Relaxed structures from a DFT study of Zr on Au's site at the top of the slip by 1/6[11-2] on (111) in Au (Fm-3m)

They can include metastable forms and reference structures, such as a clean host or a free molecule. Learned potentials proposed many of the starting structures, and made any amorphous part.

A guest at one site (Au107Zr), relaxed in r2SCAN with the slip held:
108
Lattice="8.7494 -5.0515 0 0 10.1029 0 0.802 0.4631 21.5242" pbc="T T T"
Au 5.839 -1.687 1.126
Au 8.75 -1.682 1.136
Au 1.458 0.842 1.141
Au 4.375 0.839 1.136
Au 7.292 0.842 1.128
Au 2.915 3.369 1.136
Au 5.825 3.363 1.126
Au 8.747 3.371 1.141
Au 1.458 5.9 1.126
Au 4.375 5.894 1.128
Au 7.292 5.89 1.141
Au 2.919 8.419 1.136
Au 8.751 -3.369 3.518
Au 4.382 -0.848 3.51
Au 7.298 -0.842 3.51
Au 2.913 1.682 3.516
Au 5.831 1.677 3.507
Au 8.748 1.689 3.511
Au 1.457 4.219 3.51
Au 4.368 4.211 3.507
Au 7.283 4.205 3.514
Au 2.92 6.741 3.51
Au 5.837 6.732 3.511
Au 1.458 9.263 3.518
Au 7.283 -2.518 5.889
Au 2.908 0.004 5.92
Au 5.835 -0.007 5.892
Au 8.751 0.002 5.899
Au 1.458 2.516 5.92
Au 4.385 2.532 5.876
Au 7.285 2.522 5.891
Au 5.827 5.048 5.891
Au 2.912 5.057 5.892
Au 8.764 5.06 5.924
Au 1.461 7.566 5.889
Au 4.377 7.577 5.899
Au 5.831 -1.685 8.295
Au 8.76 -1.697 8.306
Zr 1.461 0.843 8.341
Au 4.368 0.836 8.281
Au 7.29 0.841 8.287
Au 2.908 3.364 8.281
Au 5.829 3.365 8.283
Au 8.761 3.369 8.28
Au 1.456 5.893 8.295
Au 4.374 5.892 8.287
Au 7.298 5.903 8.28
Au 2.91 8.434 8.306
Au 3.682 2.126 10.722
Au 6.629 2.158 10.741
Au 5.183 4.662 10.741
Au 8.13 4.694 10.718
Au 6.632 -2.899 10.76
Au 2.269 -0.406 10.777
Au 5.185 -0.384 10.761
Au 8.082 -0.358 10.753
Au 0.783 2.168 10.777
Au 2.259 4.682 10.761
Au 0.805 7.193 10.76
Au 3.731 7.178 10.753
Au 5.176 -2.063 13.147
Au 6.634 0.477 13.143
Au 5.168 2.984 13.111
Au 8.094 2.996 13.131
Au 0.801 5.514 13.147
Au 3.73 5.506 13.143
Au 6.642 5.512 13.131
Au 8.077 -2.043 13.171
Au 0.802 0.463 13.153
Au 3.72 0.46 13.151
Au 2.259 2.991 13.151
Au 2.269 8.016 13.171
Au 8.089 -3.748 15.523
Au 3.717 -1.22 15.528
Au 6.623 -1.212 15.537
Au 2.261 1.306 15.521
Au 5.182 1.316 15.519
Au 8.095 1.306 15.526
Au 0.802 3.829 15.528
Au 3.731 3.83 15.519
Au 6.633 3.83 15.507
Au 2.262 6.342 15.537
Au 5.178 6.357 15.526
Au 0.799 8.88 15.523
Au 6.635 -2.902 17.903
Au 2.259 -0.377 17.898
Au 5.17 -0.374 17.906
Au 8.091 -0.379 17.907
Au 0.804 2.145 17.898
Au 3.716 2.146 17.896
Au 6.637 2.152 17.901
Au 2.262 4.665 17.906
Au 5.182 4.671 17.901
Au 8.094 4.673 17.896
Au 0.804 7.197 17.903
Au 3.717 7.197 17.907
Au 5.179 -2.06 20.279
Au 8.098 -2.069 20.279
Au 0.801 0.462 20.283
Au 3.715 0.465 20.288
Au 6.635 0.463 20.277
Au 2.26 2.985 20.288
Au 5.173 2.987 20.276
Au 8.093 2.991 20.279
Au 0.806 5.515 20.279
Au 3.718 5.514 20.277
Au 6.637 5.513 20.279
Au 2.258 8.048 20.279

A guest at one site (Au107Zr), relaxed in r2SCAN with the slip held:
108
Lattice="8.7494 -5.0515 0 0 10.1029 0 0.802 0.4631 21.5242" pbc="T T T"
Au 5.835 -1.681 1.128
Au 8.752 -1.688 1.128
Au 1.45 0.837 1.128
Au 4.375 0.843 1.134
Au 7.3 0.836 1.125
Au 2.917 3.368 1.134
Au 5.83 3.366 1.131
Au 8.749 3.364 1.13
Au 1.462 5.894 1.128
Au 4.374 5.904 1.125
Au 7.288 5.895 1.13
Au 2.914 8.423 1.128
Au 8.747 -3.369 3.515
Au 4.374 -0.855 3.505
Au 7.293 -0.845 3.514
Au 2.924 1.688 3.532
Au 5.83 1.686 3.529
Au 8.752 1.682 3.514
Au 1.447 4.216 3.505
Au 4.375 4.206 3.529
Au 7.301 4.215 3.503
Au 2.915 6.738 3.514
Au 5.832 6.738 3.514
Au 1.456 9.26 3.515
Au 7.29 -2.523 5.902
Au 2.922 0.012 5.904
Au 5.823 0.013 5.905
Au 8.748 0.001 5.903
Au 1.471 2.524 5.904
Zr 4.379 2.528 5.914
Au 7.279 2.526 5.903
Au 2.923 5.037 5.905
Au 5.827 5.041 5.903
Au 8.749 5.051 5.902
Au 1.459 7.575 5.902
Au 4.374 7.576 5.903
Au 5.832 -1.685 8.301
Au 8.747 -1.679 8.297
Au 1.44 0.831 8.31
Au 4.366 0.848 8.29
Au 7.299 0.836 8.314
Au 2.917 3.357 8.29
Au 5.841 3.372 8.288
Au 8.759 3.365 8.294
Au 1.457 5.893 8.301
Au 4.373 5.904 8.314
Au 7.294 5.903 8.294
Au 2.92 8.415 8.297
Au 8.089 4.67 10.744
Au 6.637 -2.908 10.754
Au 2.263 -0.381 10.755
Au 5.183 -0.386 10.764
Au 8.096 -0.382 10.756
Au 3.716 2.145 10.753
Au 6.635 2.145 10.76
Au 0.802 2.15 10.755
Au 2.257 4.681 10.764
Au 5.175 4.674 10.76
Au 0.8 7.201 10.754
Au 3.718 7.203 10.756
Au 8.092 -2.063 13.147
Au 0.799 0.461 13.134
Au 3.72 0.464 13.139
Au 6.637 0.459 13.144
Au 2.261 2.989 13.139
Au 5.178 2.99 13.137
Au 8.096 2.991 13.143
Au 3.716 5.518 13.144
Au 6.638 5.515 13.143
Au 2.259 8.039 13.147
Au 5.178 -2.07 13.151
Au 0.797 5.519 13.151
Au 8.097 -3.748 15.523
Au 3.72 -1.221 15.518
Au 6.633 -1.221 15.527
Au 2.261 1.305 15.513
Au 5.176 1.308 15.516
Au 8.089 1.307 15.524
Au 0.802 3.832 15.518
Au 3.721 3.829 15.516
Au 6.634 3.83 15.515
Au 2.259 6.355 15.527
Au 5.176 6.351 15.524
Au 0.803 8.886 15.523
Au 6.634 -2.906 17.897
Au 2.26 -0.376 17.898
Au 5.175 -0.374 17.896
Au 8.096 -0.377 17.897
Au 0.804 2.145 17.898
Au 3.717 2.146 17.898
Au 6.633 2.149 17.905
Au 2.264 4.668 17.896
Au 5.177 4.67 17.905
Au 8.09 4.671 17.896
Au 0.8 7.198 17.897
Au 3.721 7.2 17.897
Au 5.176 -2.056 20.269
Au 8.093 -2.063 20.27
Au 0.795 0.459 20.27
Au 3.717 0.466 20.281
Au 6.636 0.463 20.277
Au 2.262 2.987 20.281
Au 5.176 2.988 20.279
Au 8.094 2.988 20.281
Au 0.807 5.511 20.269
Au 3.719 5.516 20.277
Au 6.635 5.516 20.281
Au 2.26 8.041 20.27

A guest at one site (Au107Zr), relaxed in r2SCAN with the slip held:
108
Lattice="8.7494 -5.0515 0 0 10.1029 0 0.802 0.4631 21.5242" pbc="T T T"
Au 5.835 -1.687 1.132
Au 8.738 -1.678 1.123
Au 1.464 0.845 1.145
Au 4.373 0.844 1.145
Au 7.294 0.84 1.133
Au 2.917 3.365 1.145
Au 5.843 3.373 1.121
Au 8.747 3.366 1.134
Au 1.456 5.897 1.132
Au 4.374 5.897 1.133
Au 7.289 5.892 1.134
Au 2.916 8.406 1.123
Au 8.762 -3.368 3.522
Au 4.367 -0.83 3.522
Au 7.291 -0.842 3.521
Zr 2.916 1.684 3.524
Au 5.82 1.684 3.52
Au 8.75 1.684 3.521
Au 1.465 4.197 3.522
Au 4.369 4.198 3.52
Au 7.292 4.21 3.521
Au 2.917 6.735 3.521
Au 5.833 6.736 3.521
Au 1.464 9.272 3.522
Au 7.288 -2.524 5.909
Au 2.916 0.002 5.898
Au 5.844 -0.006 5.92
Au 8.746 0.003 5.91
Au 1.46 2.524 5.898
Au 4.371 2.524 5.897
Au 7.294 2.527 5.907
Au 8.74 5.046 5.922
Au 2.917 5.064 5.92
Au 5.836 5.053 5.907
Au 1.458 7.573 5.909
Au 4.376 7.573 5.91
Au 5.828 -1.684 8.305
Au 8.739 -1.68 8.307
Au 1.463 0.844 8.302
Au 4.374 0.843 8.299
Au 7.289 0.845 8.305
Au 2.917 3.366 8.299
Au 5.845 3.375 8.304
Au 8.753 3.367 8.301
Au 1.455 5.89 8.305
Au 4.376 5.89 8.305
Au 7.292 5.897 8.301
Au 2.914 8.408 8.307
Au 2.26 -0.379 10.75
Au 0.802 2.146 10.75
Au 3.721 2.148 10.748
Au 6.637 -2.905 10.757
Au 5.175 -0.381 10.753
Au 8.091 -0.373 10.76
Au 6.637 2.146 10.754
Au 2.258 4.672 10.753
Au 5.177 4.675 10.754
Au 8.09 4.671 10.751
Au 0.803 7.2 10.757
Au 3.723 7.193 10.76
Au 5.176 -2.063 13.144
Au 8.094 -2.061 13.137
Au 0.802 0.463 13.133
Au 3.719 0.467 13.134
Au 6.63 0.464 13.143
Au 2.264 2.988 13.134
Au 5.176 2.988 13.134
Au 8.094 2.991 13.142
Au 0.801 5.514 13.144
Au 3.717 5.51 13.143
Au 6.637 5.514 13.142
Au 2.262 8.04 13.137
Au 8.096 -3.748 15.516
Au 3.717 -1.215 15.514
Au 6.637 -1.219 15.516
Au 2.259 1.304 15.516
Au 5.174 1.307 15.524
Au 8.092 1.304 15.516
Au 0.806 3.826 15.514
Au 3.719 3.828 15.524
Au 6.631 3.828 15.515
Au 2.263 6.358 15.516
Au 5.176 6.356 15.516
Au 0.802 8.885 15.516
Au 6.635 -2.905 17.889
Au 2.259 -0.376 17.899
Au 5.178 -0.379 17.896
Au 8.099 -0.383 17.887
Au 0.803 2.145 17.899
Au 3.717 2.146 17.897
Au 6.636 2.146 17.899
Au 2.261 4.674 17.896
Au 5.176 4.674 17.899
Au 8.086 4.669 17.887
Au 0.801 7.199 17.889
Au 3.718 7.205 17.887
Au 5.179 -2.06 20.271
Au 8.095 -2.067 20.271
Au 0.793 0.458 20.269
Au 3.72 0.464 20.276
Au 6.644 0.457 20.268
Au 2.262 2.989 20.276
Au 5.174 2.987 20.274
Au 8.092 2.985 20.273
Au 0.806 5.515 20.271
Au 3.718 5.525 20.268
Au 6.632 5.516 20.273
Au 2.257 8.044 20.271

A guest at one site (Au107Zr), relaxed in r2SCAN with the slip held:
108
Lattice="8.7494 -5.0515 0 0 10.1029 0 0.802 0.4631 21.5242" pbc="T T T"
Au 5.833 -1.684 1.14
Au 8.757 -1.696 1.14
Zr 1.458 0.842 1.141
Au 4.362 0.842 1.139
Au 7.291 0.841 1.14
Au 2.91 3.356 1.139
Au 5.833 3.368 1.139
Au 8.756 3.379 1.14
Au 1.458 5.893 1.14
Au 4.374 5.894 1.14
Au 7.304 5.893 1.14
Au 2.909 8.431 1.14
Au 8.751 -3.37 3.516
Au 4.386 -0.848 3.538
Au 7.289 -0.839 3.528
Au 2.911 1.681 3.516
Au 5.836 1.686 3.526
Au 8.75 1.681 3.528
Au 1.459 4.222 3.538
Au 4.378 4.211 3.526
Au 7.281 4.204 3.539
Au 2.918 6.732 3.528
Au 5.83 6.737 3.528
Au 1.457 9.263 3.516
Au 7.282 -2.519 5.917
Au 2.916 0 5.909
Au 5.83 0.005 5.914
Au 8.746 -0.002 5.913
Au 1.458 2.526 5.909
Au 4.384 2.531 5.916
Au 7.294 2.525 5.912
Au 2.919 5.047 5.914
Au 5.834 5.055 5.912
Au 8.752 5.053 5.913
Au 1.459 7.566 5.917
Au 4.371 7.576 5.913
Au 5.826 -1.682 8.306
Au 8.748 -1.683 8.296
Au 1.459 0.842 8.295
Au 4.374 0.844 8.295
Au 7.29 0.843 8.305
Au 2.918 3.366 8.295
Au 5.842 3.373 8.305
Au 8.752 3.366 8.296
Au 1.456 5.886 8.306
Au 4.375 5.892 8.305
Au 7.291 5.897 8.296
Au 2.916 8.417 8.296
Au 6.635 -2.903 10.749
Au 2.259 -0.376 10.744
Au 0.804 2.144 10.744
Au 3.716 2.146 10.744
Au 8.093 4.672 10.744
Au 0.803 7.198 10.749
Au 5.174 -0.375 10.752
Au 8.093 -0.381 10.751
Au 6.636 2.149 10.753
Au 2.262 4.668 10.752
Au 5.179 4.672 10.753
Au 3.717 7.2 10.751
Au 5.179 -2.061 13.133
Au 8.097 -2.067 13.132
Au 0.8 0.462 13.135
Au 3.717 0.465 13.141
Au 6.634 0.462 13.134
Au 2.261 2.986 13.141
Au 5.173 2.986 13.133
Au 8.093 2.991 13.136
Au 0.805 5.515 13.133
Au 3.717 5.514 13.134
Au 6.637 5.513 13.136
Au 2.259 8.046 13.132
Au 8.095 -3.749 15.517
Au 3.72 -1.221 15.514
Au 6.641 -1.225 15.506
Au 2.259 1.304 15.515
Au 5.178 1.304 15.518
Au 8.093 1.305 15.507
Au 0.803 3.832 15.514
Au 3.718 3.832 15.518
Au 6.628 3.827 15.506
Au 2.26 6.363 15.506
Au 5.177 6.356 15.507
Au 0.801 8.885 15.517
Au 6.637 -2.909 17.89
Au 2.261 -0.378 17.894
Au 5.186 -0.385 17.886
Au 8.097 -0.378 17.89
Au 0.803 2.147 17.894
Au 3.716 2.145 17.892
Au 6.634 2.144 17.892
Au 2.259 4.684 17.886
Au 5.174 4.674 17.892
Au 8.084 4.668 17.888
Au 0.799 7.202 17.89
Au 3.721 7.201 17.89
Au 5.179 -2.066 20.276
Au 8.082 -2.057 20.266
Au 0.808 0.466 20.288
Au 3.717 0.465 20.288
Au 6.637 0.461 20.275
Au 2.261 2.986 20.288
Au 5.187 2.995 20.264
Au 8.091 2.987 20.278
Au 0.8 5.518 20.276
Au 3.718 5.518 20.275
Au 6.632 5.513 20.278
Au 2.259 8.027 20.266

A guest at one site (Au107Zr), relaxed in r2SCAN with the slip held:
108
Lattice="8.7494 -5.0515 0 0 10.1029 0 0.802 0.4631 21.5242" pbc="T T T"
Au 5.831 -1.681 1.146
Au 1.453 0.839 1.134
Au 4.377 0.843 1.144
Au 7.292 0.839 1.146
Au 2.919 3.369 1.144
Au 8.748 3.37 1.134
Au 1.459 5.89 1.146
Au 4.372 5.896 1.146
Au 7.293 5.891 1.134
Au 8.751 -1.671 1.156
Au 5.823 3.362 1.158
Au 2.928 8.414 1.156
Au 8.748 -3.368 3.527
Au 4.373 -0.837 3.532
Au 7.289 -0.845 3.532
Au 2.925 1.689 3.533
Au 5.836 1.683 3.53
Au 8.75 1.673 3.536
Au 1.461 4.206 3.532
Au 4.375 4.213 3.53
Au 7.293 4.211 3.53
Au 2.913 6.735 3.532
Au 5.824 6.742 3.536
Au 1.457 9.261 3.527
Au 7.29 -2.526 5.908
Au 2.915 0.003 5.904
Au 5.833 0 5.914
Au 8.75 -0.007 5.916
Au 1.46 2.524 5.904
Au 4.381 2.529 5.916
Au 7.291 2.524 5.905
Au 2.917 5.052 5.914
Au 5.832 5.052 5.905
Au 8.751 5.052 5.907
Au 1.457 7.576 5.908
Au 4.369 7.581 5.916
Au 5.831 -1.686 8.296
Au 8.75 -1.689 8.297
Au 1.461 0.844 8.293
Au 4.373 0.843 8.295
Au 7.293 0.841 8.298
Au 2.917 3.366 8.295
Au 5.837 3.37 8.296
Au 8.748 3.371 8.289
Au 1.455 5.893 8.296
Au 4.375 5.895 8.298
Au 7.293 5.891 8.289
Au 2.912 8.422 8.297
Au 6.639 -2.908 10.743
Au 5.176 -0.38 10.742
Au 8.096 -0.378 10.744
Au 3.715 2.145 10.744
Au 6.634 2.149 10.745
Au 2.259 4.673 10.742
Au 5.178 4.671 10.745
Au 8.09 4.671 10.747
Au 0.802 7.204 10.743
Au 3.721 7.201 10.744
Au 2.258 -0.376 10.751
Au 0.803 2.144 10.751
Au 5.182 -2.066 13.124
Au 8.094 -2.062 13.132
Au 0.801 0.462 13.133
Au 3.72 0.463 13.135
Au 6.635 0.463 13.126
Au 2.26 2.99 13.135
Au 5.17 2.985 13.124
Au 8.092 2.991 13.136
Au 0.802 5.521 13.124
Au 3.718 5.514 13.126
Au 6.636 5.512 13.136
Au 2.261 8.041 13.132
Au 8.094 -3.746 15.513
Au 3.728 -1.227 15.504
Au 6.638 -1.22 15.508
Au 2.258 1.304 15.51
Au 5.176 1.302 15.51
Au 8.09 1.309 15.508
Au 0.801 3.842 15.504
Au 3.715 3.832 15.51
Au 6.626 3.826 15.507
Au 2.262 6.359 15.508
Au 5.178 6.352 15.508
Au 0.803 8.883 15.513
Au 6.623 -2.899 17.884
Au 2.259 -0.377 17.906
Au 5.179 -0.381 17.893
Au 8.092 -0.375 17.894
Au 0.803 2.144 17.906
Au 6.633 2.145 17.896
Au 3.729 2.153 17.882
Au 2.259 4.676 17.893
Au 5.174 4.671 17.896
Au 8.098 4.676 17.906
Au 0.801 7.185 17.884
Au 3.721 7.196 17.894
Au 5.177 -2.063 20.282
Au 8.101 -2.075 20.282
Zr 0.802 0.463 20.282
Au 3.706 0.463 20.281
Au 6.635 0.462 20.282
Au 2.254 2.978 20.281
Au 5.177 2.989 20.282
Au 8.099 3 20.283
Au 0.802 5.515 20.282
Au 3.718 5.515 20.282
Au 6.647 5.514 20.283
Au 2.253 8.053 20.282
